Relaxed structures from a DFT study of the hcp Ru(0001) / CsCl-type OsSi(110) junction

They can include metastable forms and reference structures, such as a clean host or a free molecule. Learned potentials proposed many of the starting structures, and made any amorphous part.

The stack (40 Os, 75 Ru and 40 Si atoms), relaxed in r2SCAN under constraints:
155
Lattice="7.1733 0 0 2.4763 13.4192 0 0 0 33" pbc="T T F"
Ru 4.096 0.595 6.5
Ru 6.652 1.489 6.5
Ru 2.035 2.384 6.5
Ru 4.591 3.279 6.5
Ru 7.147 4.173 6.5
Ru 2.53 5.068 6.5
Ru 5.086 5.962 6.5
Ru 7.643 6.857 6.5
Ru 3.025 7.752 6.5
Ru 5.582 8.646 6.5
Ru 8.138 9.541 6.5
Ru 3.521 10.435 6.5
Ru 6.077 11.33 6.5
Ru 8.633 12.225 6.5
Ru 4.016 13.119 6.5
Ru 7.173 0.002 8.624
Ru 2.556 0.896 8.624
Ru 5.112 1.791 8.624
Ru 7.668 2.686 8.624
Ru 3.051 3.58 8.624
Ru 5.607 4.475 8.624
Ru 8.163 5.369 8.624
Ru 3.546 6.264 8.624
Ru 6.102 7.159 8.624
Ru 8.658 8.053 8.624
Ru 4.041 8.948 8.624
Ru 6.597 9.843 8.624
Ru 9.154 10.737 8.624
Ru 4.537 11.632 8.624
Ru 7.093 12.526 8.624
Ru 6.64 1.491 10.748
Ru 2.025 2.376 10.741
Ru 4.575 3.273 10.741
Ru 7.136 4.166 10.73
Ru 2.521 5.063 10.736
Ru 5.077 5.959 10.73
Ru 7.646 6.859 10.734
Ru 3.029 7.753 10.743
Ru 5.588 8.652 10.742
Ru 4.094 0.587 10.753
Ru 8.153 9.546 10.752
Ru 3.529 10.439 10.755
Ru 6.085 11.341 10.753
Ru 8.638 12.22 10.758
Ru 4.014 13.128 10.752
Ru 5.567 4.45 12.843
Ru 8.149 5.375 12.837
Ru 6.113 7.159 12.83
Ru 7.164 0.019 12.872
Ru 2.556 0.897 12.899
Ru 5.082 1.808 12.879
Ru 7.641 2.676 12.869
Ru 3.019 3.591 12.868
Ru 3.525 6.239 12.851
Ru 1.505 8.053 12.86
Ru 4.07 8.963 12.88
Ru 6.638 9.858 12.851
Ru 2.021 10.745 12.91
Ru 4.559 11.652 12.859
Ru 7.121 12.528 12.912
Ru 7.092 4.233 14.908
Ru 5.063 5.998 14.887
Ru 7.624 6.897 14.924
Ru 5.634 8.642 14.911
Ru 4.046 13.153 14.931
Ru 6.619 1.558 14.96
Ru 1.981 2.419 15.011
Ru 4.53 3.372 15.011
Ru 2.456 5.152 15.017
Ru 3.09 7.757 14.952
Ru 8.248 9.522 14.991
Ru 6.194 11.31 14.952
Ru 4.074 0.604 15.111
Ru 3.628 10.429 15.053
Ru 8.695 12.236 15.136
Si 7.611 2.992 17.034
Si 2.778 1.329 17.102
Si 5.246 4.693 17.077
Si 2.834 6.39 17.146
Si 7.583 8.075 17.126
Si 5.168 9.76 17.09
Si 2.783 11.441 17.134
Si 7.602 13.1 17.145
Os 0.382 0.485 17.225
Os 5.214 2.114 17.247
Os 7.652 5.46 17.241
Os 5.188 12.278 17.211
Os 2.864 3.762 17.251
Os 5.184 7.269 17.256
Os 2.74 8.999 17.272
Os 7.542 10.659 17.257
Si 6.407 6.381 19.215
Si 3.998 8.067 19.248
Os 3.951 0.497 19.297
Si 6.373 1.361 19.291
Os 1.574 2.179 19.293
Si 4.009 3.026 19.284
Os 6.37 3.871 19.284
Si 1.63 4.694 19.261
Os 3.995 5.542 19.267
Os 1.619 7.22 19.27
Os 6.419 8.904 19.29
Si 8.772 9.744 19.298
Os 4.035 10.587 19.298
Si 6.396 11.413 19.299
Os 8.819 12.261 19.307
Si 4.035 13.094 19.292
Si 7.567 3.032 21.347
Si 5.196 4.708 21.342
Si 2.809 6.381 21.342
Si 7.591 8.055 21.347
Os 0.373 0.511 21.383
Si 2.766 1.354 21.355
Os 5.169 2.182 21.373
Os 2.796 3.863 21.368
Os 7.588 5.543 21.366
Os 5.199 7.219 21.364
Os 2.816 8.901 21.37
Si 5.212 9.732 21.353
Os 7.61 10.583 21.382
Si 2.834 11.414 21.36
Os 5.229 12.257 21.385
Si 7.624 13.094 21.363
Os 3.962 0.511 23.441
Si 6.359 1.35 23.441
Os 1.582 2.189 23.441
Si 3.978 3.028 23.441
Os 6.375 3.866 23.441
Si 1.598 4.705 23.441
Os 3.994 5.544 23.441
Si 6.391 6.382 23.441
Os 1.614 7.221 23.441
Si 4.01 8.06 23.441
Os 6.407 8.898 23.441
Si 8.803 9.737 23.441
Os 4.026 10.576 23.441
Si 6.423 11.415 23.441
Os 8.819 12.253 23.441
Si 4.042 13.092 23.441
Os 0.376 0.511 25.529
Si 2.772 1.35 25.529
Os 5.169 2.189 25.529
Si 7.565 3.028 25.529
Os 2.788 3.866 25.529
Si 5.185 4.705 25.529
Os 7.581 5.544 25.529
Si 2.804 6.382 25.529
Os 5.201 7.221 25.529
Si 7.597 8.06 25.529
Os 2.82 8.898 25.529
Si 5.216 9.737 25.529
Os 7.613 10.576 25.529
Si 2.836 11.415 25.529
Os 5.232 12.253 25.529
Si 7.629 13.092 25.529

The stack (40 Os, 74 Ru and 40 Si atoms), relaxed in r2SCAN under constraints:
154
Lattice="7.1733 0 0 2.4763 13.4192 0 0 0 33" pbc="T T F"
Ru 4.096 0.595 6.5
Ru 6.652 1.489 6.5
Ru 2.035 2.384 6.5
Ru 4.591 3.279 6.5
Ru 7.147 4.173 6.5
Ru 2.53 5.068 6.5
Ru 5.086 5.962 6.5
Ru 7.643 6.857 6.5
Ru 3.025 7.752 6.5
Ru 5.582 8.646 6.5
Ru 8.138 9.541 6.5
Ru 3.521 10.435 6.5
Ru 6.077 11.33 6.5
Ru 8.633 12.225 6.5
Ru 4.016 13.119 6.5
Ru 7.173 0.002 8.624
Ru 2.556 0.896 8.624
Ru 5.112 1.791 8.624
Ru 7.668 2.686 8.624
Ru 3.051 3.58 8.624
Ru 5.607 4.475 8.624
Ru 8.163 5.369 8.624
Ru 3.546 6.264 8.624
Ru 6.102 7.159 8.624
Ru 8.658 8.053 8.624
Ru 4.041 8.948 8.624
Ru 6.597 9.843 8.624
Ru 9.154 10.737 8.624
Ru 4.537 11.632 8.624
Ru 7.093 12.526 8.624
Ru 4.094 0.59 10.749
Ru 6.643 1.493 10.747
Ru 2.027 2.38 10.743
Ru 4.576 3.278 10.737
Ru 7.139 4.166 10.728
Ru 2.522 5.071 10.741
Ru 5.075 5.96 10.738
Ru 7.635 6.859 10.745
Ru 3.029 7.74 10.741
Ru 5.588 8.647 10.74
Ru 8.156 9.541 10.746
Ru 6.09 11.334 10.745
Ru 8.64 12.222 10.75
Ru 4.016 13.128 10.744
Ru 3.529 10.433 10.75
Ru 5.551 4.497 12.845
Ru 8.125 5.384 12.841
Ru 6.063 7.133 12.845
Ru 6.658 9.858 12.837
Ru 4.57 11.644 12.838
Ru 7.17 0.016 12.858
Ru 2.558 0.9 12.894
Ru 5.089 1.804 12.859
Ru 7.643 2.668 12.863
Ru 3.017 3.6 12.878
Ru 3.569 6.206 12.871
Ru 1.496 8.043 12.854
Ru 4.071 8.942 12.87
Ru 2.021 10.746 12.893
Ru 7.122 12.531 12.896
Ru 6.604 1.561 14.931
Ru 7.095 4.242 14.903
Ru 7.57 6.917 14.941
Ru 3.072 7.725 14.924
Ru 5.627 8.698 14.893
Ru 6.181 11.309 14.936
Ru 4.085 13.11 14.914
Ru 1.945 2.409 15.041
Ru 4.524 3.371 14.985
Ru 2.439 5.134 14.992
Ru 8.323 9.5 14.996
Ru 3.625 10.43 14.991
Ru 4.091 0.645 15.111
Ru 8.714 12.231 15.11
Si 5.333 4.761 16.851
Si 7.665 3.037 17.048
Si 2.846 1.388 17.105
Si 2.913 6.413 17.109
Os 5.266 7.246 17.123
Si 7.667 8.098 17.103
Si 5.228 9.83 17.069
Si 2.857 11.481 17.101
Si 7.675 13.141 17.119
Os 0.455 0.536 17.185
Os 5.275 2.153 17.231
Os 2.955 3.83 17.223
Os 7.718 5.485 17.208
Os 2.841 9.03 17.236
Os 7.609 10.691 17.238
Os 5.269 12.34 17.204
Si 1.702 4.728 19.239
Si 6.469 6.391 19.173
Os 1.692 7.252 19.22
Si 4.092 8.075 19.176
Os 6.477 8.9 19.217
Os 4.033 0.532 19.281
Si 6.448 1.39 19.261
Os 1.658 2.212 19.256
Si 4.095 3.069 19.257
Os 6.452 3.897 19.258
Os 4.069 5.586 19.252
Si 8.851 9.77 19.252
Os 4.117 10.609 19.266
Si 6.472 11.443 19.272
Os 8.903 12.292 19.273
Si 4.109 13.122 19.265
Os 0.452 0.544 21.347
Si 2.845 1.384 21.326
Os 5.246 2.215 21.346
Si 7.637 3.068 21.31
Os 2.87 3.89 21.335
Si 5.273 4.74 21.309
Os 7.668 5.578 21.331
Si 2.894 6.412 21.301
Os 5.283 7.256 21.33
Si 7.669 8.079 21.309
Os 2.888 8.925 21.331
Si 5.281 9.758 21.318
Os 7.678 10.6 21.33
Si 2.912 11.44 21.326
Si 7.701 13.124 21.331
Os 5.305 12.283 21.354
Os 4.038 0.541 23.407
Si 6.434 1.379 23.407
Os 1.657 2.218 23.407
Si 4.054 3.057 23.407
Os 6.45 3.895 23.407
Si 1.673 4.734 23.407
Os 4.07 5.573 23.407
Si 6.466 6.411 23.407
Os 1.689 7.25 23.407
Si 4.086 8.089 23.407
Os 6.482 8.928 23.407
Si 8.879 9.766 23.407
Os 4.102 10.605 23.407
Si 6.498 11.444 23.407
Os 8.895 12.282 23.407
Si 4.118 13.121 23.407
Os 0.451 0.541 25.494
Si 2.848 1.379 25.494
Os 5.244 2.218 25.494
Si 7.64 3.057 25.494
Os 2.864 3.895 25.494
Si 5.26 4.734 25.494
Os 7.656 5.573 25.494
Si 2.88 6.411 25.494
Os 5.276 7.25 25.494
Si 7.672 8.089 25.494
Os 2.896 8.928 25.494
Si 5.292 9.766 25.494
Os 7.688 10.605 25.494
Si 2.912 11.444 25.494
Os 5.308 12.282 25.494
Si 7.704 13.121 25.494

The stack (40 Os, 74 Ru and 40 Si atoms), relaxed in r2SCAN under constraints:
154
Lattice="7.1733 0 0 2.4763 13.4192 0 0 0 33" pbc="T T F"
Ru 4.096 0.595 6.5
Ru 6.652 1.489 6.5
Ru 2.035 2.384 6.5
Ru 4.591 3.279 6.5
Ru 7.147 4.173 6.5
Ru 2.53 5.068 6.5
Ru 5.086 5.962 6.5
Ru 7.643 6.857 6.5
Ru 3.025 7.752 6.5
Ru 5.582 8.646 6.5
Ru 8.138 9.541 6.5
Ru 3.521 10.435 6.5
Ru 6.077 11.33 6.5
Ru 8.633 12.225 6.5
Ru 4.016 13.119 6.5
Ru 7.173 0.002 8.624
Ru 2.556 0.896 8.624
Ru 5.112 1.791 8.624
Ru 7.668 2.686 8.624
Ru 3.051 3.58 8.624
Ru 5.607 4.475 8.624
Ru 8.163 5.369 8.624
Ru 3.546 6.264 8.624
Ru 6.102 7.159 8.624
Ru 8.658 8.053 8.624
Ru 4.041 8.948 8.624
Ru 6.597 9.843 8.624
Ru 9.154 10.737 8.624
Ru 4.537 11.632 8.624
Ru 7.093 12.526 8.624
Ru 4.073 0.587 10.738
Ru 6.641 1.478 10.732
Ru 2.023 2.375 10.732
Ru 4.579 3.279 10.721
Ru 7.152 4.175 10.725
Ru 2.535 5.072 10.741
Ru 5.097 5.968 10.737
Ru 4.005 13.105 10.742
Ru 7.666 6.867 10.754
Ru 3.047 7.766 10.763
Ru 5.59 8.659 10.755
Ru 8.145 9.546 10.773
Ru 3.523 10.441 10.765
Ru 6.069 11.321 10.75
Ru 8.619 12.219 10.753
Ru 5.067 1.771 12.827
Ru 7.647 2.692 12.824
Ru 3.02 3.551 12.848
Ru 5.62 4.468 12.813
Ru 6.152 7.166 12.84
Ru 2.514 0.903 12.858
Ru 1.011 5.365 12.853
Ru 3.585 6.269 12.864
Ru 1.545 8.065 12.909
Ru 4.069 9.011 12.889
Ru 6.613 9.85 12.92
Ru 2.024 10.752 12.889
Ru 4.503 11.605 12.898
Ru 7.044 12.542 12.859
Ru 9.617 13.395 12.872
Ru 6.581 1.551 14.9
Ru 4.561 3.315 14.873
Ru 7.12 4.202 14.919
Ru 2.628 5.089 14.947
Ru 5.149 5.952 14.887
Ru 8.517 12.322 14.943
Ru 4.037 0.657 14.976
Ru 1.932 2.434 15.006
Ru 7.751 6.844 14.974
Ru 3.144 7.726 15.023
Ru 5.776 8.583 14.953
Ru 3.927 13.146 15.013
Ru 8.209 9.544 15.08
Ru 6.055 11.326 15.065
Si 7.138 0.308 17.012
Si 4.762 12.042 17.045
Si 4.774 2.013 17.054
Si 2.366 3.706 17.113
Si 7.121 5.401 17.111
Si 4.705 7.092 17.058
Si 2.339 8.797 17.078
Si 7.129 10.428 17.096
Os 2.395 1.081 17.23
Os 7.181 2.776 17.223
Os 4.72 4.589 17.233
Os 7.115 7.98 17.238
Os 4.726 9.581 17.194
Os 2.385 11.256 17.189
Os 7.181 12.865 17.22
Os 2.279 6.332 17.254
Si 1.163 2.015 19.238
Os 3.528 2.867 19.243
Si 5.939 3.703 19.194
Os 1.15 4.542 19.24
Si 3.532 5.392 19.22
Si 5.904 8.757 19.225
Si 3.567 10.419 19.248
Si 8.404 12.084 19.216
Si 3.539 0.346 19.266
Os 5.9 1.185 19.253
Os 5.954 6.233 19.258
Si 8.309 7.073 19.28
Os 3.558 7.903 19.282
Os 8.355 9.583 19.275
Os 5.964 11.248 19.27
Os 3.594 12.925 19.274
Si 7.099 0.35 21.313
Os 2.329 1.189 21.345
Si 4.729 2.027 21.312
Os 7.12 2.865 21.336
Si 2.343 3.705 21.313
Os 4.734 4.544 21.335
Si 7.124 5.382 21.317
Os 2.348 6.219 21.347
Si 4.746 7.061 21.32
Si 2.367 8.742 21.326
Si 7.158 10.418 21.323
Si 4.778 12.092 21.324
Os 7.179 12.927 21.346
Os 7.142 7.906 21.353
Os 4.765 9.582 21.354
Os 2.382 11.254 21.352
Si 3.512 0.351 23.411
Os 5.908 1.19 23.411
Si 1.131 2.029 23.411
Os 3.528 2.867 23.411
Si 5.924 3.706 23.411
Os 1.147 4.545 23.411
Si 3.544 5.383 23.411
Os 5.94 6.222 23.411
Si 8.336 7.061 23.411
Os 3.56 7.9 23.411
Si 5.956 8.738 23.411
Os 8.352 9.577 23.411
Si 3.576 10.416 23.411
Os 5.972 11.254 23.411
Si 8.368 12.093 23.411
Os 3.592 12.932 23.411
Si 7.098 0.351 25.499
Os 2.321 1.19 25.499
Si 4.718 2.029 25.499
Os 7.114 2.867 25.499
Si 2.337 3.706 25.499
Os 4.734 4.545 25.499
Si 7.13 5.383 25.499
Os 2.353 6.222 25.499
Si 4.75 7.061 25.499
Os 7.146 7.9 25.499
Si 2.369 8.738 25.499
Os 4.766 9.577 25.499
Si 7.162 10.416 25.499
Os 2.385 11.254 25.499
Si 4.782 12.093 25.499
Os 7.178 12.932 25.499

One of the parted halves (75 Ru atoms), relaxed in r2SCAN with the first 30 atoms held:
75
Lattice="7.1733 0 0 2.4763 13.4192 0 0 0 33" pbc="T T F"
Ru 4.096 0.595 6.5
Ru 6.652 1.489 6.5
Ru 2.035 2.384 6.5
Ru 4.591 3.279 6.5
Ru 7.147 4.173 6.5
Ru 2.53 5.068 6.5
Ru 5.086 5.962 6.5
Ru 7.643 6.857 6.5
Ru 3.025 7.752 6.5
Ru 5.582 8.646 6.5
Ru 8.138 9.541 6.5
Ru 3.521 10.435 6.5
Ru 6.077 11.33 6.5
Ru 8.633 12.225 6.5
Ru 4.016 13.119 6.5
Ru 7.173 0.002 8.624
Ru 2.556 0.896 8.624
Ru 5.112 1.791 8.624
Ru 7.668 2.686 8.624
Ru 3.051 3.58 8.624
Ru 5.607 4.475 8.624
Ru 8.163 5.369 8.624
Ru 3.546 6.264 8.624
Ru 6.102 7.159 8.624
Ru 8.658 8.053 8.624
Ru 4.041 8.948 8.624
Ru 6.597 9.843 8.624
Ru 9.154 10.737 8.624
Ru 4.537 11.632 8.624
Ru 7.093 12.526 8.624
Ru 4.097 0.594 10.748
Ru 6.654 1.489 10.748
Ru 2.037 2.384 10.748
Ru 4.593 3.278 10.748
Ru 7.149 4.173 10.748
Ru 2.532 5.067 10.748
Ru 5.088 5.962 10.748
Ru 7.645 6.856 10.748
Ru 3.027 7.751 10.748
Ru 5.584 8.646 10.748
Ru 8.139 9.54 10.748
Ru 3.523 10.435 10.748
Ru 6.079 11.329 10.748
Ru 8.635 12.224 10.748
Ru 4.018 13.119 10.748
Ru 0 0.001 12.891
Ru 2.556 0.895 12.89
Ru 5.112 1.79 12.889
Ru 0.495 2.685 12.89
Ru 3.052 3.58 12.891
Ru 5.608 4.474 12.89
Ru 0.99 5.369 12.89
Ru 3.546 6.263 12.89
Ru 6.103 7.158 12.889
Ru 1.485 8.052 12.89
Ru 4.042 8.947 12.89
Ru 6.598 9.842 12.89
Ru 1.981 10.737 12.889
Ru 4.537 11.631 12.889
Ru 7.093 12.526 12.89
Ru 4.099 0.592 14.929
Ru 6.654 1.488 14.929
Ru 2.036 2.381 14.93
Ru 4.594 3.275 14.929
Ru 7.15 4.17 14.929
Ru 2.533 5.066 14.929
Ru 5.088 5.959 14.929
Ru 7.644 6.854 14.93
Ru 3.027 7.748 14.929
Ru 5.584 8.643 14.929
Ru 8.141 9.538 14.929
Ru 3.523 10.433 14.929
Ru 6.078 11.327 14.929
Ru 8.634 12.221 14.929
Ru 4.019 13.116 14.929

One of the parted halves (40 Os and 40 Si atoms), relaxed in r2SCAN with the first 32 atoms held:
80
Lattice="7.1733 0 0 2.4763 13.4192 0 0 0 33" pbc="T T F"
Os 3.962 0.511 23.441
Si 6.359 1.35 23.441
Os 1.582 2.189 23.441
Si 3.978 3.028 23.441
Os 6.375 3.866 23.441
Si 1.598 4.705 23.441
Os 3.994 5.544 23.441
Si 6.391 6.382 23.441
Os 1.614 7.221 23.441
Si 4.01 8.06 23.441
Os 6.407 8.898 23.441
Si 8.803 9.737 23.441
Os 4.026 10.576 23.441
Si 6.423 11.415 23.441
Os 8.819 12.253 23.441
Si 4.042 13.092 23.441
Os 0.376 0.511 25.529
Si 2.772 1.35 25.529
Os 5.169 2.189 25.529
Si 7.565 3.028 25.529
Os 2.788 3.866 25.529
Si 5.185 4.705 25.529
Os 7.581 5.544 25.529
Si 2.804 6.382 25.529
Os 5.201 7.221 25.529
Si 7.597 8.06 25.529
Os 2.82 8.898 25.529
Si 5.216 9.737 25.529
Os 7.613 10.576 25.529
Si 2.836 11.415 25.529
Os 5.232 12.253 25.529
Si 7.629 13.092 25.529
Si 2.773 1.349 17.116
Si 7.565 3.027 17.117
Si 5.185 4.705 17.116
Si 2.805 6.382 17.117
Si 7.597 8.06 17.117
Si 5.217 9.736 17.116
Si 2.837 11.414 17.117
Si 7.63 13.092 17.117
Os 0.377 0.512 17.273
Os 5.169 2.188 17.273
Os 2.789 3.866 17.273
Os 7.581 5.543 17.272
Os 5.201 7.221 17.273
Os 2.82 8.897 17.272
Os 7.614 10.577 17.273
Os 5.232 12.251 17.273
Si 6.359 1.35 19.229
Si 3.979 3.027 19.229
Si 1.598 4.705 19.229
Si 6.391 6.382 19.229
Si 4.011 8.059 19.229
Si 8.804 9.737 19.229
Si 6.423 11.414 19.229
Si 4.043 13.092 19.229
Os 3.963 0.511 19.318
Os 1.583 2.189 19.318
Os 6.375 3.866 19.318
Os 3.995 5.543 19.318
Os 1.614 7.22 19.318
Os 6.407 8.898 19.318
Os 4.027 10.575 19.318
Os 8.82 12.253 19.318
Os 0.376 0.511 21.375
Si 2.772 1.35 21.351
Os 5.169 2.189 21.375
Si 7.565 3.027 21.351
Os 2.788 3.866 21.375
Si 5.185 4.705 21.351
Os 7.581 5.543 21.375
Si 2.804 6.382 21.351
Os 5.201 7.221 21.375
Si 7.597 8.06 21.351
Os 2.82 8.898 21.375
Si 5.217 9.737 21.351
Os 7.613 10.576 21.375
Si 2.836 11.414 21.35
Os 5.233 12.253 21.375
Si 7.629 13.092 21.351
